Relaxed crystal structures

CaNi4Ga8 (I4/mmm), relaxed in r2SCAN:
{"group": "I4/mmm", "cell": {"a": 8.504, "c": 5.111}, "sites": [["Ca", "2a", 0, 0, 0], ["Ni", "8f", 0.25, 0.25, 0.25], ["Ga", "8i", 0.342, 0, 0], ["Ga", "8j", 0.2753, 0.5, 0]]}

Dy3Ni3Ga8 (Immm), relaxed in r2SCAN:
{"group": "Immm", "cell": {"a": 4.118, "b": 9.621, "c": 11.879}, "sites": [["Dy", "2a", 0, 0, 0], ["Dy", "4i", 0, 0, 0.3219], ["Ni", "2d", 0.5, 0, 0.5], ["Ni", "4h", 0, 0.2085, 0.5], ["Ga", "8l", 0, 0.2876, 0.12], ["Ga", "8l", 0, 0.3665, 0.3382]]}

Ca3Ni3Ga8 (Immm), relaxed in r2SCAN:
{"group": "Immm", "cell": {"a": 4.156, "b": 9.679, "c": 12.177}, "sites": [["Ca", "2a", 0, 0, 0], ["Ca", "4i", 0, 0, 0.3216], ["Ni", "2d", 0.5, 0, 0.5], ["Ni", "4h", 0, 0.2244, 0.5], ["Ga", "8l", 0, 0.2906, 0.1144], ["Ga", "8l", 0, 0.3576, 0.331]]}

Y2Ni4Ga3 (R-3m), relaxed in r2SCAN:
{"group": "R-3m", "cell": {"a": 5.179, "c": 36.107}, "sites": [["Y", "6c", 0, 0, 0.0483], ["Y", "6c", 0, 0, 0.1515], ["Ni", "3b", 0, 0, 0.5], ["Ni", "6c", 0, 0, 0.2811], ["Ni", "6c", 0, 0, 0.3867], ["Ni", "9e", 0.5, 0, 0], ["Ga", "18h", 0.5003, 0.4997, 0.1068]]}
